Relaxed structures from a DFT study of these cases:
- a 2-atom Zn cluster on bare TiN(111), ending in Ti
- a single Zn adatom on bare TiN(111), ending in Ti
- a 3-atom Zn cluster on bare TiN(111), ending in Ti
- a 4-atom Zn cluster on bare TiN(111), ending in Ti
- a 5-atom Zn cluster on bare TiN(111), ending in Ti
- a 6-atom Zn cluster on bare TiN(111), ending in Ti

They can include metastable forms and reference structures, such as a clean host or a free molecule. Learned potentials proposed many of the starting structures, and made any amorphous part.

A slab (N36O12Ti48Zn4, net moment 5 μB), relaxed in RPBE with the first 48 atoms held:
100
Lattice="10.3475 0 0 -5.1737 8.9612 0 0 0 26.7" pbc="T T F"
O 1.725 0 2
O 6.898 0 2
O -0.862 1.494 2
O 4.311 1.494 2
O 1.725 2.987 2
O 6.898 2.987 2
O -0.862 4.481 2
O 4.311 4.481 2
O -3.449 5.974 2
O 1.725 5.974 2
O -0.862 7.468 2
O 4.311 7.468 2
Ti 3.449 0 2.95
Ti 8.623 0 2.95
Ti 0.862 1.494 2.95
Ti 6.036 1.494 2.95
Ti -1.725 2.987 2.95
Ti 3.449 2.987 2.95
Ti 0.862 4.481 2.95
Ti 6.036 4.481 2.95
Ti -1.725 5.974 2.95
Ti 3.449 5.974 2.95
Ti -4.312 7.468 2.95
Ti 0.862 7.468 2.95
N 0 0 4.17
N 5.174 0 4.17
N 2.587 1.494 4.17
N 7.761 1.494 4.17
N 0 2.987 4.17
N 5.174 2.987 4.17
N -2.587 4.481 4.17
N 2.587 4.481 4.17
N 0 5.974 4.17
N 5.174 5.974 4.17
N -2.587 7.468 4.17
N 2.587 7.468 4.17
Ti 1.725 0 5.389
Ti 6.898 0 5.389
Ti -0.862 1.494 5.389
Ti 4.311 1.494 5.389
Ti 1.725 2.987 5.389
Ti 6.898 2.987 5.389
Ti -0.862 4.481 5.389
Ti 4.311 4.481 5.389
Ti -3.449 5.974 5.389
Ti 1.725 5.974 5.389
Ti -0.862 7.468 5.389
Ti 4.311 7.468 5.389
N 3.451 0 6.662
N 8.625 0 6.662
N 0.865 1.49 6.66
N 6.035 1.496 6.662
N -1.724 2.988 6.659
N 3.448 2.986 6.662
N 0.861 4.481 6.659
N 6.031 4.481 6.66
N -1.724 5.973 6.659
N 3.448 5.976 6.662
N 0.865 7.472 6.66
N 6.035 7.466 6.662
Ti 0.002 -0.001 7.924
Ti 5.175 0.001 7.924
Ti 2.587 1.492 7.924
Ti 7.76 1.493 7.92
Ti 0.002 2.984 7.91
Ti 5.172 2.988 7.924
Ti 2.588 4.481 7.92
Ti 7.756 4.481 7.91
Ti 0.002 5.978 7.909
Ti 5.172 5.973 7.924
Ti -2.587 7.469 7.92
Ti 2.587 7.47 7.924
N 6.906 0.014 9.171
N -0.857 1.488 9.157
N 4.311 1.494 9.176
N 1.727 2.98 9.157
N 6.891 2.989 9.157
N -0.862 4.481 9.163
N 4.295 4.481 9.171
N 1.727 5.982 9.157
N 6.891 5.973 9.157
N -0.857 7.474 9.157
N 4.311 7.468 9.176
N -3.441 8.947 9.171
Ti 8.635 0.01 10.319
Ti 0.868 1.484 10.287
Ti 6.039 1.509 10.319
Ti 3.434 2.982 10.319
Ti 8.615 2.973 10.286
Ti 0.879 4.481 10.286
Ti 6.025 4.481 10.287
Ti -1.733 5.989 10.286
Ti 3.434 5.98 10.319
Ti 0.868 7.477 10.287
Ti 6.039 7.452 10.319
Ti -1.712 8.951 10.319
Zn 0.01 2.97 12.434
Zn 7.739 4.482 12.435
Zn 0.008 5.991 12.434
Zn -0.863 4.479 14.364

A slab (N36O12Ti48Zn5), relaxed in PBEsol with the first 48 atoms held:
101
Lattice="10.3475 0 0 -5.1737 8.9612 0 0 0 26.7" pbc="T T F"
O 1.725 0 2
O 6.898 0 2
O -0.862 1.494 2
O 4.311 1.494 2
O 1.725 2.987 2
O 6.898 2.987 2
O -0.862 4.481 2
O 4.311 4.481 2
O -3.449 5.974 2
O 1.725 5.974 2
O -0.862 7.468 2
O 4.311 7.468 2
Ti 3.449 0 2.95
Ti 8.623 0 2.95
Ti 0.862 1.494 2.95
Ti 6.036 1.494 2.95
Ti -1.725 2.987 2.95
Ti 3.449 2.987 2.95
Ti 0.862 4.481 2.95
Ti 6.036 4.481 2.95
Ti -1.725 5.974 2.95
Ti 3.449 5.974 2.95
Ti -4.312 7.468 2.95
Ti 0.862 7.468 2.95
N 0 0 4.17
N 5.174 0 4.17
N 2.587 1.494 4.17
N 7.761 1.494 4.17
N 0 2.987 4.17
N 5.174 2.987 4.17
N -2.587 4.481 4.17
N 2.587 4.481 4.17
N 0 5.974 4.17
N 5.174 5.974 4.17
N -2.587 7.468 4.17
N 2.587 7.468 4.17
Ti 1.725 0 5.389
Ti 6.898 0 5.389
Ti -0.862 1.494 5.389
Ti 4.311 1.494 5.389
Ti 1.725 2.987 5.389
Ti 6.898 2.987 5.389
Ti -0.862 4.481 5.389
Ti 4.311 4.481 5.389
Ti -3.449 5.974 5.389
Ti 1.725 5.974 5.389
Ti -0.862 7.468 5.389
Ti 4.311 7.468 5.389
N 3.451 0.001 6.605
N 0.86 1.496 6.607
N 6.038 1.496 6.607
N -1.725 2.987 6.613
N 3.452 2.992 6.607
N 0.863 4.482 6.612
N 6.043 4.486 6.609
N -1.72 5.974 6.611
N 3.451 5.977 6.612
N -4.311 7.47 6.606
N 0.863 7.465 6.611
N 3.444 8.96 6.61
Ti 5.174 0.001 7.831
Ti 10.34 0 7.828
Ti 2.587 1.495 7.824
Ti 7.763 1.492 7.837
Ti -0.006 2.994 7.839
Ti 5.181 2.994 7.827
Ti -2.581 4.483 7.847
Ti 2.586 4.491 7.84
Ti 0.006 5.966 7.844
Ti 5.175 5.973 7.835
Ti -2.588 7.469 7.83
Ti 2.585 7.465 7.847
N 1.721 0.003 9.037
N 4.316 1.502 9.036
N 1.718 3.003 9.044
N -0.858 7.464 9.044
N 9.47 1.498 9.061
N 6.911 3.001 9.06
N -0.857 4.47 9.081
N 4.32 4.498 9.059
N -3.438 5.973 9.063
N 1.736 5.965 9.081
N 4.297 7.465 9.059
N 1.725 8.953 9.062
Ti 3.452 0.006 10.141
Ti 0.869 1.51 10.116
Ti 6.046 1.494 10.121
Ti 3.439 2.99 10.113
Ti -4.308 7.468 10.123
Ti 8.621 2.982 10.17
Ti 0.864 4.486 10.165
Ti 6.038 4.476 10.161
Ti -1.724 5.995 10.152
Ti 3.465 5.979 10.17
Ti 0.851 7.479 10.152
Ti 3.459 8.958 10.163
Zn 0.206 0.044 12.177
Zn 5.037 0.136 12.195
Zn 2.564 1.544 12.212
Zn 5.041 2.832 12.173
Zn -2.628 7.662 12.194

A slab (N36O12Ti48Zn5), relaxed in PBEsol with the first 48 atoms held:
101
Lattice="10.3475 0 0 -5.1737 8.9612 0 0 0 26.7" pbc="T T F"
O 1.725 0 2
O 6.898 0 2
O -0.862 1.494 2
O 4.311 1.494 2
O 1.725 2.987 2
O 6.898 2.987 2
O -0.862 4.481 2
O 4.311 4.481 2
O -3.449 5.974 2
O 1.725 5.974 2
O -0.862 7.468 2
O 4.311 7.468 2
Ti 3.449 0 2.95
Ti 8.623 0 2.95
Ti 0.862 1.494 2.95
Ti 6.036 1.494 2.95
Ti -1.725 2.987 2.95
Ti 3.449 2.987 2.95
Ti 0.862 4.481 2.95
Ti 6.036 4.481 2.95
Ti -1.725 5.974 2.95
Ti 3.449 5.974 2.95
Ti -4.312 7.468 2.95
Ti 0.862 7.468 2.95
N 0 0 4.17
N 5.174 0 4.17
N 2.587 1.494 4.17
N 7.761 1.494 4.17
N 0 2.987 4.17
N 5.174 2.987 4.17
N -2.587 4.481 4.17
N 2.587 4.481 4.17
N 0 5.974 4.17
N 5.174 5.974 4.17
N -2.587 7.468 4.17
N 2.587 7.468 4.17
Ti 1.725 0 5.389
Ti 6.898 0 5.389
Ti -0.862 1.494 5.389
Ti 4.311 1.494 5.389
Ti 1.725 2.987 5.389
Ti 6.898 2.987 5.389
Ti -0.862 4.481 5.389
Ti 4.311 4.481 5.389
Ti -3.449 5.974 5.389
Ti 1.725 5.974 5.389
Ti -0.862 7.468 5.389
Ti 4.311 7.468 5.389
N 8.621 0.006 6.616
N 0.858 1.492 6.611
N 6.041 1.496 6.61
N -1.723 2.988 6.614
N 3.453 2.987 6.605
N 0.862 4.475 6.608
N 6.037 4.487 6.611
N -1.724 5.974 6.608
N 3.447 5.978 6.609
N -4.312 7.476 6.609
N 0.864 7.469 6.609
N -1.722 8.96 6.605
Ti 5.174 0.001 7.833
Ti 10.335 0 7.85
Ti 2.587 1.489 7.823
Ti -0.001 2.982 7.847
Ti 5.186 2.993 7.833
Ti 2.582 4.481 7.829
Ti 7.757 4.478 7.838
Ti 0.005 5.965 7.83
Ti 5.175 5.989 7.833
Ti -2.587 7.467 7.834
Ti 2.593 7.468 7.836
Ti 7.76 1.504 7.852
N 1.714 -0.001 9.049
N 4.319 1.491 9.032
N 4.32 4.501 9.02
N -0.858 7.462 9.04
N 6.902 0.02 9.058
N 9.478 1.498 9.086
N 1.716 2.975 9.059
N 6.905 2.999 9.087
N -0.85 4.469 9.058
N 1.732 5.963 9.056
N 6.891 5.979 9.061
N 4.3 7.477 9.079
Ti 3.447 0.005 10.146
Ti 3.454 2.985 10.098
Ti -1.722 5.972 10.126
Ti 3.455 5.97 10.143
Ti 0.875 7.474 10.117
Ti 8.615 0.013 10.166
Ti 0.882 1.483 10.163
Ti 6.013 1.499 10.163
Ti -1.714 3.009 10.162
Ti 0.875 4.482 10.164
Ti 6.016 4.503 10.156
Ti -4.301 7.469 10.159
Zn 3.022 1.534 12.199
Zn 4.098 4.186 12.187
Zn -0.068 6.099 12.183
Zn -2.411 7.518 12.202
Zn -0.013 8.783 12.214

A slab (N36O12Ti48Zn5), relaxed in PBEsol with the first 48 atoms held:
101
Lattice="10.3475 0 0 -5.1737 8.9612 0 0 0 26.7" pbc="T T F"
O 1.725 0 2
O 6.898 0 2
O -0.862 1.494 2
O 4.311 1.494 2
O 1.725 2.987 2
O 6.898 2.987 2
O -0.862 4.481 2
O 4.311 4.481 2
O -3.449 5.974 2
O 1.725 5.974 2
O -0.862 7.468 2
O 4.311 7.468 2
Ti 3.449 0 2.95
Ti 8.623 0 2.95
Ti 0.862 1.494 2.95
Ti 6.036 1.494 2.95
Ti -1.725 2.987 2.95
Ti 3.449 2.987 2.95
Ti 0.862 4.481 2.95
Ti 6.036 4.481 2.95
Ti -1.725 5.974 2.95
Ti 3.449 5.974 2.95
Ti -4.312 7.468 2.95
Ti 0.862 7.468 2.95
N 0 0 4.17
N 5.174 0 4.17
N 2.587 1.494 4.17
N 7.761 1.494 4.17
N 0 2.987 4.17
N 5.174 2.987 4.17
N -2.587 4.481 4.17
N 2.587 4.481 4.17
N 0 5.974 4.17
N 5.174 5.974 4.17
N -2.587 7.468 4.17
N 2.587 7.468 4.17
Ti 1.725 0 5.389
Ti 6.898 0 5.389
Ti -0.862 1.494 5.389
Ti 4.311 1.494 5.389
Ti 1.725 2.987 5.389
Ti 6.898 2.987 5.389
Ti -0.862 4.481 5.389
Ti 4.311 4.481 5.389
Ti -3.449 5.974 5.389
Ti 1.725 5.974 5.389
Ti -0.862 7.468 5.389
Ti 4.311 7.468 5.389
N 8.628 0.001 6.611
N 0.863 1.492 6.612
N 6.037 1.494 6.611
N -1.724 2.988 6.607
N 3.446 2.983 6.611
N 0.861 4.481 6.608
N 6.03 4.478 6.612
N -1.725 5.975 6.608
N 3.448 5.973 6.611
N -4.31 7.463 6.614
N 0.867 7.472 6.612
N -1.722 8.958 6.613
Ti 5.177 0.007 7.845
Ti 2.593 1.479 7.844
Ti 7.763 1.496 7.835
Ti -0.001 2.989 7.836
Ti 5.164 2.978 7.838
Ti 2.582 4.48 7.835
Ti 7.751 4.479 7.832
Ti 0.005 5.981 7.832
Ti 5.166 5.974 7.844
Ti -2.59 7.473 7.84
Ti 2.599 7.472 7.838
Ti -5.165 8.948 7.844
N -0.854 1.488 9.048
N 1.725 2.976 9.047
N 6.889 2.987 9.047
N -0.866 4.487 9.024
N 1.729 5.983 9.047
N 6.906 0.01 9.069
N 4.309 1.477 9.073
N 4.298 4.479 9.068
N 6.879 5.972 9.062
N -0.851 7.483 9.063
N 4.327 7.461 9.073
N -3.442 8.949 9.087
Ti 8.632 0.008 10.143
Ti 3.436 2.984 10.142
Ti -1.723 5.971 10.115
Ti 0.85 1.513 10.157
Ti 6.053 1.506 10.15
Ti -1.715 2.995 10.155
Ti 0.85 4.476 10.155
Ti 6.041 4.468 10.16
Ti 3.429 5.966 10.15
Ti 0.869 7.457 10.161
Ti 6.032 7.454 10.16
Ti -1.712 8.958 10.16
Zn 7.903 1.709 12.188
Zn -2.416 4.535 12.219
Zn 2.329 4.459 12.188
Zn -0.132 5.848 12.22
Zn -0.117 3.187 12.273

A slab (N36O12Ti48Zn5, net moment 0.2 μB), relaxed in PBEsol with the first 48 atoms held:
101
Lattice="10.3475 0 0 -5.1737 8.9612 0 0 0 26.7" pbc="T T F"
O 1.725 0 2
O 6.898 0 2
O -0.862 1.494 2
O 4.311 1.494 2
O 1.725 2.987 2
O 6.898 2.987 2
O -0.862 4.481 2
O 4.311 4.481 2
O -3.449 5.974 2
O 1.725 5.974 2
O -0.862 7.468 2
O 4.311 7.468 2
Ti 3.449 0 2.95
Ti 8.623 0 2.95
Ti 0.862 1.494 2.95
Ti 6.036 1.494 2.95
Ti -1.725 2.987 2.95
Ti 3.449 2.987 2.95
Ti 0.862 4.481 2.95
Ti 6.036 4.481 2.95
Ti -1.725 5.974 2.95
Ti 3.449 5.974 2.95
Ti -4.312 7.468 2.95
Ti 0.862 7.468 2.95
N 0 0 4.17
N 5.174 0 4.17
N 2.587 1.494 4.17
N 7.761 1.494 4.17
N 0 2.987 4.17
N 5.174 2.987 4.17
N -2.587 4.481 4.17
N 2.587 4.481 4.17
N 0 5.974 4.17
N 5.174 5.974 4.17
N -2.587 7.468 4.17
N 2.587 7.468 4.17
Ti 1.725 0 5.389
Ti 6.898 0 5.389
Ti -0.862 1.494 5.389
Ti 4.311 1.494 5.389
Ti 1.725 2.987 5.389
Ti 6.898 2.987 5.389
Ti -0.862 4.481 5.389
Ti 4.311 4.481 5.389
Ti -3.449 5.974 5.389
Ti 1.725 5.974 5.389
Ti -0.862 7.468 5.389
Ti 4.311 7.468 5.389
N 0.859 1.494 6.606
N 6.036 1.493 6.607
N 3.45 2.99 6.606
N 8.62 2.986 6.613
N 0.862 4.481 6.613
N 6.042 4.485 6.611
N -1.721 5.973 6.611
N 3.451 5.976 6.614
N -4.312 7.467 6.607
N 0.861 7.463 6.611
N -1.724 8.96 6.605
N 3.442 8.958 6.611
Ti 5.173 0.001 7.832
Ti 2.587 1.493 7.825
Ti 7.764 1.49 7.839
Ti -0.008 2.993 7.84
Ti 5.181 2.994 7.827
Ti 2.585 4.491 7.841
Ti 0.006 5.964 7.847
Ti 5.175 5.969 7.839
Ti -2.588 7.468 7.832
Ti 5.163 8.958 7.827
Ti -2.581 4.481 7.851
Ti 2.582 7.463 7.851
N 1.719 -0.001 9.034
N 4.314 1.498 9.034
N 1.717 3 9.049
N -0.86 7.463 9.043
N 9.468 1.494 9.064
N 6.912 2.998 9.064
N -0.857 4.468 9.088
N 4.319 4.496 9.065
N -3.44 5.972 9.068
N 1.732 5.963 9.088
N 4.294 7.462 9.064
N 1.721 8.952 9.068
Ti 3.447 0.002 10.15
Ti 0.872 1.5 10.117
Ti 6.036 1.491 10.126
Ti 3.439 2.982 10.117
Ti -4.309 7.466 10.126
Ti 8.621 2.977 10.175
Ti 0.863 4.479 10.168
Ti 6.036 4.468 10.168
Ti -1.726 5.998 10.158
Ti 3.459 5.972 10.175
Ti 0.843 7.482 10.158
Ti 3.46 8.955 10.168
Zn 0.222 0.047 12.188
Zn 5.015 0.138 12.208
Zn 2.562 1.535 12.224
Zn 5.021 2.817 12.189
Zn -2.628 7.674 12.208

A slab (N36O12Ti48Zn5, net moment 1.7 μB), relaxed in PBEsol with the first 48 atoms held:
101
Lattice="10.3475 0 0 -5.1737 8.9612 0 0 0 26.7" pbc="T T F"
O 1.725 0 2
O 6.898 0 2
O -0.862 1.494 2
O 4.311 1.494 2
O 1.725 2.987 2
O 6.898 2.987 2
O -0.862 4.481 2
O 4.311 4.481 2
O -3.449 5.974 2
O 1.725 5.974 2
O -0.862 7.468 2
O 4.311 7.468 2
Ti 3.449 0 2.95
Ti 8.623 0 2.95
Ti 0.862 1.494 2.95
Ti 6.036 1.494 2.95
Ti -1.725 2.987 2.95
Ti 3.449 2.987 2.95
Ti 0.862 4.481 2.95
Ti 6.036 4.481 2.95
Ti -1.725 5.974 2.95
Ti 3.449 5.974 2.95
Ti -4.312 7.468 2.95
Ti 0.862 7.468 2.95
N 0 0 4.17
N 5.174 0 4.17
N 2.587 1.494 4.17
N 7.761 1.494 4.17
N 0 2.987 4.17
N 5.174 2.987 4.17
N -2.587 4.481 4.17
N 2.587 4.481 4.17
N 0 5.974 4.17
N 5.174 5.974 4.17
N -2.587 7.468 4.17
N 2.587 7.468 4.17
Ti 1.725 0 5.389
Ti 6.898 0 5.389
Ti -0.862 1.494 5.389
Ti 4.311 1.494 5.389
Ti 1.725 2.987 5.389
Ti 6.898 2.987 5.389
Ti -0.862 4.481 5.389
Ti 4.311 4.481 5.389
Ti -3.449 5.974 5.389
Ti 1.725 5.974 5.389
Ti -0.862 7.468 5.389
Ti 4.311 7.468 5.389
N 8.625 0.003 6.613
N 0.86 1.494 6.611
N 6.035 1.492 6.611
N 3.446 2.987 6.607
N 8.614 2.987 6.614
N 0.86 4.479 6.611
N 6.035 4.483 6.611
N -1.722 5.971 6.613
N 3.453 5.978 6.612
N -4.307 7.471 6.613
N 0.867 7.464 6.614
N -1.721 8.957 6.613
Ti 2.586 1.49 7.827
Ti 7.755 1.49 7.846
Ti -0.011 2.987 7.833
Ti 5.162 2.987 7.833
Ti 2.586 4.484 7.827
Ti 7.756 4.484 7.845
Ti -0.003 5.976 7.843
Ti 5.183 5.983 7.841
Ti -2.579 7.458 7.846
Ti 2.594 7.476 7.846
Ti 0.009 8.953 7.841
Ti 5.171 8.959 7.843
N 4.311 1.485 9.046
N 1.713 2.987 9.045
N 4.311 4.49 9.045
N 9.469 1.495 9.062
N 6.88 2.987 9.066
N -0.878 4.479 9.063
N -3.44 5.984 9.077
N 1.735 5.985 9.056
N -0.85 7.452 9.079
N 4.323 7.483 9.079
N -3.439 8.95 9.056
N 1.734 8.951 9.077
Ti 3.459 0.002 10.137
Ti 0.86 1.487 10.133
Ti 6.018 1.494 10.146
Ti 3.445 2.987 10.141
Ti 0.86 4.487 10.133
Ti 6.018 4.481 10.145
Ti 3.459 5.972 10.137
Ti 8.627 0.015 10.166
Ti 8.61 2.987 10.157
Ti -1.72 5.96 10.165
Ti -4.289 7.475 10.163
Ti 0.885 7.46 10.163
Zn 2.525 1.479 12.203
Zn 0.095 2.982 12.201
Zn 4.948 2.988 12.185
Zn 2.532 4.499 12.203
Zn 1.791 2.991 14.025

A slab (N36O12Ti48Zn5, net moment 2.8 μB), relaxed in r2SCAN+rVV10 with the first 48 atoms held:
101
Lattice="10.3475 0 0 -5.1737 8.9612 0 0 0 26.7" pbc="T T F"
O 1.725 0 2
O 6.898 0 2
O -0.862 1.494 2
O 4.311 1.494 2
O 1.725 2.987 2
O 6.898 2.987 2
O -0.862 4.481 2
O 4.311 4.481 2
O -3.449 5.974 2
O 1.725 5.974 2
O -0.862 7.468 2
O 4.311 7.468 2
Ti 3.449 0 2.95
Ti 8.623 0 2.95
Ti 0.862 1.494 2.95
Ti 6.036 1.494 2.95
Ti -1.725 2.987 2.95
Ti 3.449 2.987 2.95
Ti 0.862 4.481 2.95
Ti 6.036 4.481 2.95
Ti -1.725 5.974 2.95
Ti 3.449 5.974 2.95
Ti -4.312 7.468 2.95
Ti 0.862 7.468 2.95
N 0 0 4.17
N 5.174 0 4.17
N 2.587 1.494 4.17
N 7.761 1.494 4.17
N 0 2.987 4.17
N 5.174 2.987 4.17
N -2.587 4.481 4.17
N 2.587 4.481 4.17
N 0 5.974 4.17
N 5.174 5.974 4.17
N -2.587 7.468 4.17
N 2.587 7.468 4.17
Ti 1.725 0 5.389
Ti 6.898 0 5.389
Ti -0.862 1.494 5.389
Ti 4.311 1.494 5.389
Ti 1.725 2.987 5.389
Ti 6.898 2.987 5.389
Ti -0.862 4.481 5.389
Ti 4.311 4.481 5.389
Ti -3.449 5.974 5.389
Ti 1.725 5.974 5.389
Ti -0.862 7.468 5.389
Ti 4.311 7.468 5.389
N 8.626 0.001 6.625
N 0.864 1.492 6.627
N 6.036 1.494 6.625
N -1.724 2.989 6.621
N 3.447 2.984 6.626
N 0.861 4.481 6.621
N 6.031 4.48 6.626
N -1.725 5.975 6.624
N 3.449 5.974 6.625
N -4.31 7.466 6.629
N 0.865 7.472 6.626
N -1.724 8.959 6.63
Ti 5.172 0.005 7.871
Ti 2.595 1.486 7.871
Ti 7.763 1.496 7.858
Ti 0.001 2.985 7.86
Ti 5.166 2.984 7.862
Ti 2.584 4.48 7.858
Ti 7.752 4.481 7.858
Ti 0.004 5.983 7.858
Ti 5.171 5.978 7.87
Ti -2.591 7.474 7.867
Ti 2.593 7.473 7.86
Ti 5.176 8.95 7.87
N -0.865 4.486 9.045
N 6.904 0.012 9.091
N -0.854 1.486 9.072
N 4.308 1.483 9.09
N 1.727 2.976 9.073
N 6.889 2.989 9.069
N 4.299 4.482 9.091
N 1.727 5.984 9.068
N 6.881 5.972 9.086
N -0.851 7.481 9.087
N 4.323 7.465 9.088
N -3.444 8.953 9.102
Ti 8.63 0.005 10.199
Ti 0.85 1.51 10.221
Ti 6.045 1.507 10.203
Ti -1.714 2.993 10.203
Ti 3.441 2.985 10.202
Ti 0.851 4.475 10.202
Ti 6.038 4.468 10.219
Ti -1.724 5.974 10.176
Ti 3.434 5.974 10.2
Ti 0.873 7.461 10.22
Ti 6.033 7.457 10.233
Ti -1.714 8.958 10.234
Zn 7.9 1.718 12.243
Zn 2.32 4.501 12.243
Zn -0.133 3.224 12.341
Zn -2.409 4.533 12.283
Zn -0.138 5.846 12.285

A slab (N36O12Ti48Zn5, net moment 1.5 μB), relaxed in RPBE with the first 48 atoms held:
101
Lattice="10.3475 0 0 -5.1737 8.9612 0 0 0 26.7" pbc="T T F"
O 1.725 0 2
O 6.898 0 2
O -0.862 1.494 2
O 4.311 1.494 2
O 1.725 2.987 2
O 6.898 2.987 2
O -0.862 4.481 2
O 4.311 4.481 2
O -3.449 5.974 2
O 1.725 5.974 2
O -0.862 7.468 2
O 4.311 7.468 2
Ti 3.449 0 2.95
Ti 8.623 0 2.95
Ti 0.862 1.494 2.95
Ti 6.036 1.494 2.95
Ti -1.725 2.987 2.95
Ti 3.449 2.987 2.95
Ti 0.862 4.481 2.95
Ti 6.036 4.481 2.95
Ti -1.725 5.974 2.95
Ti 3.449 5.974 2.95
Ti -4.312 7.468 2.95
Ti 0.862 7.468 2.95
N 0 0 4.17
N 5.174 0 4.17
N 2.587 1.494 4.17
N 7.761 1.494 4.17
N 0 2.987 4.17
N 5.174 2.987 4.17
N -2.587 4.481 4.17
N 2.587 4.481 4.17
N 0 5.974 4.17
N 5.174 5.974 4.17
N -2.587 7.468 4.17
N 2.587 7.468 4.17
Ti 1.725 0 5.389
Ti 6.898 0 5.389
Ti -0.862 1.494 5.389
Ti 4.311 1.494 5.389
Ti 1.725 2.987 5.389
Ti 6.898 2.987 5.389
Ti -0.862 4.481 5.389
Ti 4.311 4.481 5.389
Ti -3.449 5.974 5.389
Ti 1.725 5.974 5.389
Ti -0.862 7.468 5.389
Ti 4.311 7.468 5.389
N 8.626 0.002 6.658
N 0.862 1.494 6.661
N 6.037 1.494 6.657
N -1.723 2.99 6.658
N 3.446 2.985 6.658
N 0.859 4.481 6.658
N 6.034 4.479 6.659
N -1.724 5.974 6.66
N 3.448 5.973 6.657
N -4.309 7.466 6.661
N 0.865 7.469 6.659
N -1.724 8.959 6.661
Ti 5.173 0.004 7.92
Ti 2.594 1.484 7.921
Ti 7.764 1.499 7.915
Ti -0.002 2.991 7.922
Ti 5.166 2.981 7.911
Ti 2.581 4.48 7.915
Ti 7.752 4.48 7.918
Ti 0.005 5.981 7.918
Ti 5.171 5.977 7.92
Ti -2.59 7.473 7.921
Ti 2.596 7.471 7.911
Ti 5.178 8.951 7.921
N -0.863 4.483 9.145
N 6.905 0.012 9.163
N -0.856 1.492 9.154
N 4.306 1.48 9.164
N 1.723 2.981 9.155
N 6.89 2.989 9.154
N 4.298 4.48 9.163
N 1.727 5.982 9.155
N 6.884 5.972 9.167
N -0.853 7.48 9.167
N 4.327 7.466 9.164
N -3.443 8.951 9.182
Ti 8.632 0.004 10.287
Ti 0.854 1.508 10.305
Ti 6.039 1.504 10.288
Ti -1.721 2.991 10.326
Ti 3.441 2.981 10.287
Ti 0.857 4.479 10.327
Ti 6.026 4.47 10.308
Ti -1.724 5.973 10.276
Ti 3.439 5.977 10.288
Ti 0.877 7.472 10.31
Ti 6.034 7.455 10.318
Ti -1.712 8.956 10.318
Zn 7.831 1.625 12.417
Zn 2.442 4.485 12.416
Zn -0.097 3.157 12.523
Zn -2.494 4.566 12.465
Zn -0.125 5.936 12.466

A slab (N36O12Ti48Zn5, net moment 4.3 μB), relaxed in r2SCAN+rVV10 with the first 48 atoms held:
101
Lattice="10.3475 0 0 -5.1737 8.9612 0 0 0 26.7" pbc="T T F"
O 1.725 0 2
O 6.898 0 2
O -0.862 1.494 2
O 4.311 1.494 2
O 1.725 2.987 2
O 6.898 2.987 2
O -0.862 4.481 2
O 4.311 4.481 2
O -3.449 5.974 2
O 1.725 5.974 2
O -0.862 7.468 2
O 4.311 7.468 2
Ti 3.449 0 2.95
Ti 8.623 0 2.95
Ti 0.862 1.494 2.95
Ti 6.036 1.494 2.95
Ti -1.725 2.987 2.95
Ti 3.449 2.987 2.95
Ti 0.862 4.481 2.95
Ti 6.036 4.481 2.95
Ti -1.725 5.974 2.95
Ti 3.449 5.974 2.95
Ti -4.312 7.468 2.95
Ti 0.862 7.468 2.95
N 0 0 4.17
N 5.174 0 4.17
N 2.587 1.494 4.17
N 7.761 1.494 4.17
N 0 2.987 4.17
N 5.174 2.987 4.17
N -2.587 4.481 4.17
N 2.587 4.481 4.17
N 0 5.974 4.17
N 5.174 5.974 4.17
N -2.587 7.468 4.17
N 2.587 7.468 4.17
Ti 1.725 0 5.389
Ti 6.898 0 5.389
Ti -0.862 1.494 5.389
Ti 4.311 1.494 5.389
Ti 1.725 2.987 5.389
Ti 6.898 2.987 5.389
Ti -0.862 4.481 5.389
Ti 4.311 4.481 5.389
Ti -3.449 5.974 5.389
Ti 1.725 5.974 5.389
Ti -0.862 7.468 5.389
Ti 4.311 7.468 5.389
N 8.624 0.001 6.63
N 0.86 1.496 6.624
N 6.037 1.492 6.626
N 3.446 2.987 6.622
N 8.616 2.987 6.627
N 0.86 4.479 6.625
N 6.037 4.482 6.626
N -1.724 5.973 6.63
N 3.451 5.979 6.626
N -4.31 7.47 6.629
N 0.864 7.466 6.629
N -1.722 8.957 6.626
Ti 2.585 1.487 7.849
Ti 2.585 4.487 7.849
Ti 7.76 1.499 7.871
Ti -0.008 2.987 7.858
Ti 5.166 2.988 7.857
Ti 7.76 4.476 7.871
Ti -0.002 5.976 7.869
Ti 5.178 5.979 7.864
Ti -2.588 7.464 7.873
Ti 2.586 7.472 7.872
Ti 0.004 8.956 7.864
Ti 5.172 8.96 7.869
N 4.312 1.486 9.067
N 9.473 1.498 9.084
N 1.716 2.987 9.067
N 6.882 2.987 9.095
N -0.874 4.477 9.084
N 4.312 4.488 9.067
N -3.442 5.982 9.09
N 1.734 5.985 9.082
N -0.856 7.455 9.092
N 4.318 7.48 9.092
N -3.44 8.951 9.081
N 1.732 8.954 9.09
Ti 3.464 0.004 10.196
Ti 8.624 0.016 10.23
Ti 0.862 1.482 10.189
Ti 6.022 1.488 10.202
Ti 3.446 2.987 10.19
Ti 8.613 2.987 10.217
Ti 0.862 4.493 10.189
Ti 6.022 4.486 10.202
Ti -1.724 5.959 10.23
Ti 3.464 5.971 10.196
Ti -4.301 7.473 10.23
Ti 0.873 7.463 10.23
Zn 4.937 2.988 12.245
Zn 2.525 1.493 12.271
Zn 0.108 2.986 12.269
Zn 2.528 4.484 12.271
Zn 1.793 2.99 14.09
